Relaxed point defects in InGaAl2O6 (C2/c)

Each is one defect in a periodic cell, named by the atoms that it adds and removes. Nearby atoms may have rearranged, and its site needn't be the most stable one. Unless it was free, the lattice is the bulk crystal's, which may come from another functional.

O in place of one In atom (Al16Ga8In7O49, charge +3), loosely relaxed in r2SCAN:
80
Lattice="-6.847 -5.0686 5.2004 6.847 -5.0686 -5.2004 3.8988 0 10.3912" pbc="T T T"
O 4.815 -5.873 -3.241
In 5.064 -6.082 -1.121
O 3.622 -4.386 -0.812
O 3.718 -7.676 -0.299
O 6.961 -5.432 -0.241
O 1.073 -4.457 -0.004
O 0.821 -7.565 0.273
O 0.757 -0.879 0.817
Al 0.674 -5.818 1.014
O -0.063 -8.519 1.143
O 4.984 -5.8 1.175
Ga -0.668 -1.908 1.339
Ga 3.715 -7.135 1.424
In 3.73 -4.067 1.359
Al 6.782 -5.786 1.563
Al -1.955 -5.746 1.708
O 2.332 -5.884 1.808
O 8.58 -5.339 1.887
O 2.474 -2.477 2.184
O 0.377 -8.509 2.322
O -2.544 -7.303 2.331
O -0.235 -5.701 2.511
O 1.656 -9.523 2.629
O -2.294 -4.305 2.694
O 6.543 -4.612 2.955
O -0.391 -2.544 3.08
O 3.792 -7.689 3.17
Al 8.372 -4.389 3.421
Al -0.542 -4.278 3.548
O 3.827 -4.308 3.562
In 2.44 -6.139 3.948
Ga 2.419 -3.059 3.891
Ga -2.934 -7.544 4.091
Al -3.186 -4.279 4.227
O 1.139 -4.369 4.347
Al 5.458 -4.23 4.281
Al 1.369 -9.45 4.423
O 1.326 -7.769 4.912
O -3.755 -5.906 4.947
O 5.895 -2.645 4.94
O 7.81 -4.857 5.044
O -1.459 -4.665 5.011
O 5.416 -5.465 5.489
O 2.611 -2.535 5.631
O -1.865 -7.587 5.674
O 2.709 -5.757 6.093
Al -1.554 -5.928 6.197
Al 3.07 -0.94 6.182
Al 7.11 -5.929 6.288
In 1.335 -4.035 6.523
Ga 1.5 -7.121 6.606
Al -4.46 -5.905 6.675
Al 4.407 -5.886 6.886
O 0.041 -5.906 6.992
O 4.228 -7.672 7.154
O -2.812 -5.341 7.323
O 0.061 -2.443 7.346
O 6.137 -5.887 7.796
O 4.057 -4.604 8.053
O 1.583 -7.668 8.336
O 5.889 -2.729 8.416
Al -2.734 -4.307 8.729
O 1.483 -4.336 8.672
Al 5.806 -4.502 8.841
Ga 4.37 -8.226 8.91
Ga 0.171 -3.028 9.083
O 3.226 -9.634 9.15
In 0.298 -6.155 9.19
In 4.604 -1.139 9.151
O -1.148 -4.375 9.435
Al 3.132 -4.265 9.513
O -3.83 -4.976 9.942
O 3.04 -2.556 9.992
O 2.836 -5.671 10.563
O 0.223 -2.515 10.82
O 0.315 -5.613 11.228
In -0.988 -4.001 11.709
Ga -0.581 -7.157 11.885
O -2.205 -5.958 12.147
O -0.952 -4.193 13.834

O in place of one In atom (Al16Ga8In7O49, charge +2, atomic moments summing to 0.9 μB), loosely relaxed in r2SCAN:
80
Lattice="-6.847 -5.0686 5.2004 6.847 -5.0686 -5.2004 3.8988 0 10.3912" pbc="T T T"
O 4.819 -5.913 -3.198
In 5.079 -6.113 -1.129
O 3.618 -4.376 -0.815
O 3.712 -7.688 -0.302
O 6.955 -5.418 -0.234
O 1.055 -4.45 -0.001
O 0.817 -7.572 0.266
O 0.769 -0.886 0.817
Al 0.657 -5.817 1.003
O -0.062 -8.529 1.137
O 4.976 -5.815 1.169
In 3.727 -4.073 1.341
Ga 3.705 -7.142 1.416
Ga -0.651 -1.915 1.372
Al 6.768 -5.773 1.569
Al -1.954 -5.75 1.708
O 2.326 -5.895 1.797
O 8.574 -5.342 1.879
O 2.501 -2.475 2.168
O 0.377 -8.513 2.317
O -2.55 -7.307 2.325
O -0.233 -5.719 2.512
O 1.67 -9.53 2.633
O -2.284 -4.311 2.698
O 6.546 -4.604 2.956
O -0.311 -2.566 3.095
O 3.792 -7.69 3.166
Al 8.363 -4.387 3.406
Al -0.542 -4.285 3.539
O 3.809 -4.306 3.557
In 2.435 -6.143 3.938
Ga 2.362 -3.064 3.864
Ga -2.932 -7.543 4.09
Al -3.185 -4.287 4.219
Al 5.441 -4.218 4.263
Al 1.368 -9.452 4.42
O 1.141 -4.406 4.358
O 1.33 -7.773 4.911
O 5.897 -2.637 4.931
O -3.717 -5.902 4.959
O -1.442 -4.651 5.02
O 7.826 -4.824 5.075
O 5.438 -5.436 5.491
O 2.583 -2.53 5.603
O -1.845 -7.594 5.669
O 2.716 -5.761 6.088
Al -1.556 -5.929 6.187
Al 3.058 -0.946 6.171
Al 7.135 -5.93 6.332
In 1.342 -4.037 6.531
Ga 1.502 -7.113 6.602
Al -4.453 -5.904 6.664
Al 4.422 -5.861 6.885
O 0.042 -5.905 6.993
O 4.239 -7.655 7.151
O -2.802 -5.343 7.328
O 0.067 -2.435 7.353
O 6.129 -5.873 7.805
O 4.053 -4.572 8.041
O 1.586 -7.666 8.328
O 5.883 -2.707 8.427
Al -2.73 -4.306 8.729
O 1.486 -4.332 8.679
Al 5.791 -4.486 8.848
Ga 4.355 -8.241 8.9
O 3.208 -9.629 9.133
Ga 0.179 -3.021 9.092
In 0.32 -6.149 9.199
In 4.558 -1.139 9.158
O -1.147 -4.366 9.438
Al 3.154 -4.264 9.53
O -3.828 -4.971 9.941
O 3.019 -2.553 10.012
O 2.821 -5.691 10.554
O 0.209 -2.503 10.828
O 0.304 -5.608 11.237
In -0.987 -3.998 11.719
Ga -0.596 -7.151 11.887
O -2.221 -5.972 12.136
O -0.961 -4.208 13.838
